Relaxed structures from a DFT study of Ni on Si's site at the 30° Shockley partial in Si (Fd-3m)

They can include metastable forms and reference structures, such as a clean host or a free molecule. Learned potentials proposed many of the starting structures, and made any amorphous part.

The defect in the dipole's cell (NiSi575), relaxed in r2SCAN:
576
Lattice="20.5541 -18.8822 0.9265 19.5229 18.8822 -0.7957 0 0 15.3992" pbc="T T T"
Si 11.992 9.035 -0.314
Si 27.585 9.789 -0.254
Si 25.404 6.658 -0.154
Si 25.373 9.007 -0.174
Si 14.23 9.821 -0.197
Si 14.253 12.192 -0.177
Si 16.553 3.534 -0.075
Si 16.502 5.891 -0.144
Si 23.191 5.877 -0.106
Si 18.729 6.668 -0.113
Si 18.708 9.025 -0.132
Si 20.933 9.804 -0.127
Si 20.94 12.161 -0.102
Si 23.161 12.944 -0.129
Si 16.498 12.959 -0.113
Si 23.193 15.3 -0.066
Si 21.055 2.742 -0.014
Si 23.28 3.527 -0.02
Si 16.553 15.319 -0.042
Si 18.798 16.108 -0.018
Si 12.379 -0.414 0.141
Si 18.918 -0.394 0.09
Si 14.55 0.389 0.071
Si 21.124 0.388 0.076
Si 12.422 -2.782 0.264
Si 25.764 -2.737 0.263
Si 28.088 -6.652 0.409
Si 10.29 -6.042 0.429
Si 10.284 -3.733 0.432
Si 30.32 -5.819 0.512
Si 30.32 -3.422 0.456
Si 8.057 -6.753 0.56
Si 5.878 -2.781 0.67
Si 32.574 -2.655 0.832
Si 5.951 -0.399 0.847
Si 3.786 0.405 0.937
Si 39.545 -0.406 1.063
Si 37.353 0.403 1.114
Si 4.062 2.761 1.157
Si 6.331 3.528 1.24
Si 32.765 -0.283 1.285
Si 33.218 3.623 1.337
Si 6.378 5.894 1.317
Si 33.17 5.958 1.443
Si 8.627 6.65 1.519
Si 30.999 3.081 1.568
Si 28.756 6.644 1.624
Si 28.715 9.002 1.644
Si 10.875 9.849 1.582
Si 9.185 -0.63 1.715
Si 10.949 2.693 1.681
Si 13.136 5.882 1.684
Si 15.356 9.037 1.74
Si 13.173 3.517 1.766
Si 19.848 5.88 1.821
Si 26.54 5.882 1.759
Si 15.367 6.673 1.764
Si 22.068 6.659 1.813
Si 22.042 9.012 1.794
Si 17.589 9.813 1.788
Si 24.26 9.79 1.756
Si 24.257 12.14 1.776
Si 17.605 12.173 1.814
Si 19.836 12.953 1.831
Si 17.685 2.744 1.872
Si 24.442 2.746 1.913
Si 19.905 3.525 1.883
Si 26.69 3.542 1.898
Si 19.884 15.311 1.9
Si 22.111 16.104 1.882
Si 15.596 -0.401 2.045
Si 22.28 -0.394 1.991
Si 28.83 -0.316 1.983
Si 11.244 0.365 2.036
Si 17.802 0.391 2.011
Si 24.49 0.391 1.962
Si 17.955 -16.11 2.082
Si 20.185 -15.318 2.07
Si 20.242 -12.96 2.14
Si 20.182 -3.53 2.117
Si 15.724 -2.755 2.128
Si 22.401 -2.748 2.126
Si 22.473 -12.177 2.161
Si 15.849 -12.143 2.177
Si 15.832 -9.799 2.215
Si 22.49 -9.816 2.193
Si 18.046 -9.019 2.184
Si 24.723 -9.034 2.244
Si 18.02 -6.668 2.175
Si 24.714 -6.669 2.226
Si 13.571 -5.911 2.236
Si 20.237 -5.885 2.169
Si 13.527 -3.557 2.19
Si 26.913 -3.504 2.231
Si 11.394 -9.074 2.335
Si 26.946 -5.873 2.306
Si 9.17 -2.891 2.324
Si 29.136 -2.657 2.317
Si 30.832 0.804 2.295
Si 29.201 -9.847 2.405
Si 11.377 -6.736 2.363
Si 31.446 -6.648 2.467
Si 6.948 -5.971 2.498
Si 6.963 -3.63 2.544
Si 33.689 -5.876 2.659
Si 33.727 -3.501 2.732
Si 7.255 0.361 2.695
Si 36.003 -2.761 2.814
Si 2.713 -0.409 2.856
Si 0.522 0.399 2.906
Si 36.266 -0.406 3.029
Si 34.101 0.413 3.124
Si 7.477 2.703 3.148
Si 34.168 2.788 3.287
Ni 29.786 3.45 3.383
Si 32.014 6.66 3.379
Si 9.748 3.433 3.537
Si 29.865 5.684 3.468
Si 9.754 5.826 3.478
Si 11.992 9.036 3.535
Si 11.988 6.653 3.581
Si 27.595 9.782 3.577
Si 14.319 2.736 3.732
Si 16.496 5.886 3.705
Si 23.193 5.877 3.735
Si 18.723 6.666 3.735
Si 25.408 6.66 3.684
Si 18.707 9.024 3.715
Si 25.376 9.01 3.668
Si 14.228 9.826 3.65
Si 20.933 9.805 3.72
Si 14.246 12.2 3.67
Si 20.945 12.163 3.743
Si 23.169 12.945 3.716
Si 16.491 12.962 3.74
Si 21.038 2.739 3.813
Si 16.546 3.528 3.774
Si 23.252 3.523 3.798
Si 16.539 15.323 3.814
Si 23.215 15.304 3.778
Si 18.782 16.109 3.837
Si 18.954 -0.398 3.927
Si 25.502 -0.412 3.94
Si 21.16 0.386 3.912
Si 27.667 0.393 3.894
Si 27.745 2.762 3.929
Si 21.271 -16.115 3.987
Si 16.865 -15.306 4.032
Si 23.515 -15.323 4.015
Si 19.054 -2.753 4.031
Si 12.225 -0.432 4.046
Si 14.438 0.385 3.951
Si 16.918 -12.952 4.094
Si 23.577 -12.963 4.09
Si 19.139 -12.171 4.074
Si 19.146 -9.814 4.106
Si 21.37 -9.034 4.115
Si 14.686 -6.698 4.148
Si 21.35 -6.678 4.103
Si 16.897 -5.901 4.101
Si 23.575 -5.9 4.135
Si 16.845 -3.546 4.052
Si 23.522 -3.545 4.074
Si 12.414 -2.779 4.12
Si 25.742 -2.754 4.121
Si 25.819 -12.187 4.159
Si 12.495 -9.876 4.222
Si 25.845 -9.819 4.183
Si 14.703 -9.053 4.15
Si 28.084 -9.036 4.302
Si 28.092 -6.654 4.257
Si 10.246 -5.926 4.285
Si 10.225 -3.563 4.295
Si 30.339 -3.439 4.295
Si 8.053 -6.748 4.402
Si 30.328 -5.83 4.355
Si 5.919 -2.801 4.51
Si 6.131 -0.437 4.633
Si 32.611 -2.7 4.659
Si 3.923 0.388 4.74
Si 30.878 0.682 4.753
Si 39.481 -0.404 4.949
Si 32.943 -0.355 5.019
Si 37.286 0.403 5.01
Si 4.082 2.753 4.996
Si 6.346 3.518 5.074
Si 32.997 3.636 5.181
Si 6.387 5.887 5.158
Si 30.733 2.94 5.33
Si 33.132 5.958 5.298
Si 8.632 6.648 5.364
Si 28.748 6.587 5.411
Si 10.874 9.848 5.433
Si 10.924 2.679 5.545
Si 13.128 5.872 5.537
Si 28.71 8.959 5.458
Si 13.16 3.503 5.62
Si 26.514 5.879 5.606
Si 15.361 6.666 5.613
Si 15.354 9.032 5.586
Si 22.041 9.012 5.64
Si 17.589 9.808 5.636
Si 24.258 9.788 5.601
Si 24.252 12.137 5.628
Si 28.967 -0.362 5.723
Si 17.687 2.746 5.716
Si 19.906 3.526 5.726
Si 26.492 3.532 5.724
Si 19.848 5.881 5.666
Si 22.066 6.659 5.655
Si 17.608 12.168 5.659
Si 19.84 12.952 5.675
Si 19.891 15.31 5.74
Si 22.121 16.104 5.721
Si 15.63 -0.404 5.849
Si 17.826 0.392 5.831
Si 24.308 2.729 5.754
Si 17.941 -16.111 5.937
Si 20.174 -15.317 5.924
Si 22.234 -0.41 5.873
Si 24.427 0.379 5.86
Si 20.235 -12.96 5.993
Si 15.822 -12.155 6.032
Si 22.466 -12.174 6.014
Si 22.487 -9.815 6.044
Si 18.035 -9.028 6.035
Si 18.011 -6.676 6.03
Si 20.227 -5.895 6.022
Si 13.531 -3.566 6.036
Si 20.17 -3.541 5.97
Si 15.727 -2.759 5.969
Si 22.385 -2.761 5.98
Si 11.089 0.346 5.986
Si 15.819 -9.809 6.068
Si 24.721 -9.034 6.096
Si 24.714 -6.671 6.075
Si 13.572 -5.922 6.076
Si 26.917 -3.511 6.079
Si 11.386 -9.098 6.152
Si 11.377 -6.755 6.16
Si 26.949 -5.879 6.154
Si 29.155 -2.69 6.152
Si 29.202 -9.85 6.253
Si 31.443 -6.649 6.321
Si 6.941 -5.974 6.347
Si 9.143 -2.88 6.3
Si 6.945 -3.634 6.42
Si 33.686 -5.883 6.517
Si 33.723 -3.511 6.597
Si 7.091 0.39 6.647
Si 35.987 -2.755 6.675
Si 2.773 -0.407 6.65
Si 0.579 0.398 6.713
Si 36.135 -0.389 6.921
Si 9.141 -0.627 6.956
Si 33.922 0.433 7.03
Si 7.45 2.721 7.017
Si 34.077 2.797 7.1
Si 9.747 5.831 7.332
Si 32.019 6.71 7.252
Si 9.734 3.441 7.392
Si 29.807 3.551 7.404
Si 29.816 5.903 7.377
Si 11.986 6.653 7.432
Si 11.993 9.034 7.384
Si 27.586 9.772 7.397
Si 25.391 6.663 7.53
Si 25.368 9.009 7.516
Si 14.232 9.818 7.499
Si 14.255 12.187 7.517
Si 14.333 2.737 7.579
Si 27.629 2.76 7.627
Si 16.553 3.535 7.622
Si 16.5 5.893 7.554
Si 23.177 5.878 7.584
Si 18.727 6.668 7.584
Si 18.707 9.025 7.565
Si 20.933 9.804 7.569
Si 20.939 12.161 7.595
Si 23.16 12.943 7.566
Si 16.499 12.957 7.584
Si 23.193 15.3 7.631
Si 27.833 0.415 7.664
Si 21.005 2.738 7.676
Si 23.208 3.526 7.664
Si 16.555 15.317 7.654
Si 18.798 16.107 7.68
Si 21.284 -16.116 7.825
Si 12.378 -0.416 7.839
Si 18.908 -0.4 7.791
Si 25.624 -0.401 7.756
Si 14.55 0.388 7.77
Si 21.111 0.384 7.777
Si 16.808 -15.313 7.856
Si 23.527 -15.326 7.854
Si 16.901 -12.96 7.944
Si 23.582 -12.966 7.933
Si 19.127 -12.177 7.924
Si 16.837 -3.54 7.905
Si 23.527 -3.54 7.922
Si 19.045 -2.753 7.883
Si 25.825 -12.195 8.003
Si 19.142 -9.819 7.956
Si 25.846 -9.826 8.03
Si 14.703 -9.037 8.004
Si 21.367 -9.036 7.965
Si 14.68 -6.688 8.001
Si 21.352 -6.678 7.953
Si 16.89 -5.894 7.953
Si 23.578 -5.897 7.984
Si 12.421 -2.785 7.961
Si 25.752 -2.75 7.966
Si 12.49 -9.827 8.081
Si 28.087 -6.66 8.109
Si 10.289 -6.049 8.121
Si 10.284 -3.738 8.127
Si 28.084 -9.041 8.151
Si 8.058 -6.767 8.232
Si 30.322 -5.834 8.21
Si 30.327 -3.443 8.156
Si 5.878 -2.781 8.365
Si 32.597 -2.713 8.529
Si 5.95 -0.399 8.543
Si 3.786 0.405 8.634
Si 39.543 -0.406 8.757
Si 37.35 0.4 8.805
Si 4.066 2.76 8.852
Si 6.334 3.527 8.938
Si 32.813 -0.372 8.974
Si 6.379 5.892 9.016
Si 33.1 3.612 9.1
Si 33.13 5.949 9.156
Si 8.627 6.648 9.218
Si 30.9 2.863 9.343
Si 28.695 6.721 9.298
Si 28.687 9.053 9.323
Si 10.876 9.844 9.283
Si 9.185 -0.631 9.412
Si 10.952 2.693 9.381
Si 13.138 5.883 9.385
Si 15.356 9.038 9.441
Si 13.177 3.518 9.467
Si 26.53 3.544 9.546
Si 19.845 5.882 9.52
Si 26.503 5.896 9.451
Si 15.368 6.674 9.465
Si 22.064 6.662 9.509
Si 22.041 9.015 9.491
Si 17.591 9.811 9.488
Si 24.259 9.793 9.451
Si 24.256 12.141 9.473
Si 17.605 12.172 9.514
Si 19.837 12.951 9.53
Si 17.676 2.746 9.575
Si 24.337 2.742 9.586
Si 19.892 3.527 9.589
Si 19.885 15.309 9.598
Si 22.112 16.102 9.581
Si 15.595 -0.4 9.745
Si 22.268 -0.403 9.692
Si 28.82 -0.382 9.663
Si 11.244 0.364 9.735
Si 17.799 0.392 9.713
Si 24.472 0.389 9.663
Si 17.933 -16.112 9.755
Si 20.17 -15.32 9.753
Si 20.238 -12.964 9.836
Si 20.175 -3.537 9.816
Si 15.724 -2.754 9.828
Si 22.392 -2.755 9.826
Si 15.819 -12.158 9.886
Si 22.469 -12.181 9.859
Si 15.821 -9.809 9.917
Si 22.485 -9.821 9.892
Si 18.037 -9.027 9.884
Si 24.718 -9.042 9.943
Si 18.014 -6.674 9.875
Si 24.707 -6.68 9.925
Si 13.569 -5.907 9.935
Si 20.231 -5.891 9.869
Si 13.526 -3.554 9.889
Si 26.899 -3.529 9.93
Si 11.386 -9.067 10.034
Si 26.938 -5.892 10.006
Si 9.171 -2.893 10.02
Si 29.122 -2.706 10.012
Si 30.884 0.607 9.961
Si 29.201 -9.851 10.105
Si 11.375 -6.73 10.061
Si 31.449 -6.656 10.168
Si 6.95 -5.978 10.181
Si 6.964 -3.635 10.234
Si 33.698 -5.9 10.363
Si 33.743 -3.536 10.436
Si 7.255 0.358 10.394
Si 36.012 -2.771 10.514
Si 2.713 -0.41 10.553
Si 0.521 0.397 10.602
Si 36.286 -0.416 10.728
Si 34.122 0.386 10.818
Si 7.477 2.701 10.848
Si 34.202 2.767 10.966
Si 32.03 6.72 11.102
Si 9.748 3.431 11.236
Si 29.789 3.719 11.223
Si 9.754 5.825 11.178
Si 29.791 6.026 11.224
Si 11.992 9.035 11.238
Si 11.989 6.652 11.282
Si 27.58 9.815 11.275
Si 14.321 2.738 11.437
Si 16.498 5.888 11.408
Si 23.184 5.882 11.435
Si 18.726 6.666 11.438
Si 25.394 6.673 11.384
Si 18.709 9.024 11.417
Si 25.37 9.022 11.369
Si 14.229 9.823 11.356
Si 20.936 9.804 11.422
Si 14.248 12.195 11.381
Si 20.947 12.162 11.444
Si 23.172 12.944 11.416
Si 16.494 12.958 11.442
Si 21.028 2.743 11.523
Si 27.656 2.77 11.456
Si 16.548 3.53 11.482
Si 23.234 3.529 11.509
Si 16.544 15.317 11.517
Si 23.216 15.302 11.477
Si 18.786 16.105 11.538
Si 18.955 -0.394 11.628
Si 25.524 -0.398 11.633
Si 21.16 0.39 11.615
Si 27.696 0.403 11.563
Si 21.272 -16.117 11.669
Si 16.884 -15.311 11.717
Si 23.516 -15.325 11.706
Si 19.056 -2.748 11.731
Si 12.225 -0.429 11.746
Si 14.438 0.387 11.652
Si 16.92 -12.956 11.79
Si 23.578 -12.965 11.786
Si 19.14 -12.171 11.771
Si 19.147 -9.814 11.805
Si 21.371 -9.033 11.814
Si 14.694 -6.679 11.848
Si 21.35 -6.676 11.803
Si 16.903 -5.891 11.801
Si 23.576 -5.898 11.835
Si 16.848 -3.538 11.752
Si 23.524 -3.541 11.773
Si 12.415 -2.775 11.819
Si 25.743 -2.745 11.817
Si 25.82 -12.189 11.857
Si 12.51 -9.832 11.929
Si 25.844 -9.821 11.882
Si 14.715 -9.027 11.852
Si 28.084 -9.039 12.001
Si 28.092 -6.658 11.957
Si 10.245 -5.918 11.984
Si 10.225 -3.557 11.994
Si 30.342 -3.448 11.997
Si 8.045 -6.726 12.1
Si 30.33 -5.836 12.055
Si 5.923 -2.809 12.208
Si 6.131 -0.442 12.332
Si 32.627 -2.726 12.355
Si 3.922 0.385 12.439
Si 30.936 0.612 12.414
Si 32.988 -0.397 12.72
Si 39.489 -0.408 12.65
Si 37.296 0.398 12.712
Si 4.078 2.751 12.692
Si 6.343 3.517 12.772
Si 33.147 3.623 12.908
Si 6.386 5.886 12.857
Si 30.951 2.87 13.031
Si 33.15 5.957 12.997
Si 8.631 6.647 13.064
Si 10.874 9.85 13.135
Si 10.922 2.679 13.247
Si 13.128 5.872 13.238
Si 28.698 6.736 13.179
Si 28.69 9.065 13.191
Si 13.158 3.503 13.322
Si 26.508 5.9 13.305
Si 15.362 6.666 13.316
Si 15.355 9.031 13.29
Si 22.043 9.012 13.345
Si 17.59 9.808 13.338
Si 24.26 9.789 13.309
Si 24.253 12.138 13.332
Si 28.992 -0.349 13.412
Si 17.697 2.748 13.426
Si 24.36 2.748 13.441
Si 19.919 3.528 13.444
Si 26.559 3.549 13.388
Si 19.853 5.882 13.371
Si 22.072 6.659 13.364
Si 17.61 12.168 13.362
Si 19.842 12.951 13.377
Si 19.893 15.309 13.443
Si 22.123 16.103 13.422
Si 15.632 -0.398 13.55
Si 17.829 0.395 13.533
Si 17.977 -16.117 13.617
Si 20.197 -15.318 13.612
Si 22.251 -0.399 13.57
Si 24.448 0.394 13.555
Si 20.243 -12.96 13.687
Si 22.471 -12.173 13.711
Si 15.835 -12.149 13.729
Si 22.49 -9.813 13.742
Si 18.043 -9.022 13.735
Si 18.016 -6.67 13.729
Si 20.233 -5.888 13.722
Si 13.534 -3.555 13.737
Si 20.177 -3.534 13.669
Si 15.732 -2.752 13.67
Si 22.393 -2.752 13.679
Si 11.088 0.346 13.687
Si 15.828 -9.802 13.766
Si 24.723 -9.032 13.795
Si 24.716 -6.668 13.774
Si 13.577 -5.907 13.777
Si 26.918 -3.507 13.773
Si 29.153 -2.682 13.843
Si 11.392 -9.067 13.86
Si 11.382 -6.731 13.863
Si 26.95 -5.875 13.852
Si 29.202 -9.85 13.954
Si 31.442 -6.646 14.025
Si 9.143 -2.879 14.002
Si 6.942 -5.976 14.058
Si 6.945 -3.635 14.126
Si 33.685 -5.877 14.227
Si 33.718 -3.502 14.312
Si 7.089 0.388 14.347
Si 35.989 -2.758 14.376
Si 2.775 -0.408 14.352
Si 0.581 0.397 14.416
Si 36.15 -0.396 14.629
Si 9.14 -0.626 14.659
Si 33.943 0.431 14.735
Si 7.445 2.72 14.717
Si 34.218 2.785 14.786
Si 32.043 6.719 14.945
Si 29.877 3.575 15.012
Si 9.746 5.831 15.032
Si 29.837 5.923 15.044
Si 9.73 3.441 15.092
Si 11.984 6.653 15.132
Si 14.332 2.737 15.279
Si 27.703 2.779 15.302
Si 25.647 -0.387 15.449
Si 27.859 0.434 15.356
Si 21.286 -16.116 15.528
Si 16.903 -15.311 15.556
Si 23.528 -15.326 15.555
Si 16.926 -12.954 15.637
Si 23.583 -12.965 15.632
Si 19.144 -12.168 15.621
Si 16.843 -3.534 15.604
Si 23.537 -3.53 15.621
Si 19.051 -2.747 15.583
Si 25.825 -12.193 15.702
Si 19.152 -9.812 15.655
Si 25.847 -9.822 15.73
Si 14.713 -9.029 15.701
Si 21.375 -9.028 15.664
Si 14.685 -6.68 15.7
Si 21.359 -6.67 15.652
Si 16.896 -5.888 15.652
Si 23.585 -5.888 15.683
Si 12.502 -9.818 15.777
Si 28.084 -9.035 15.851
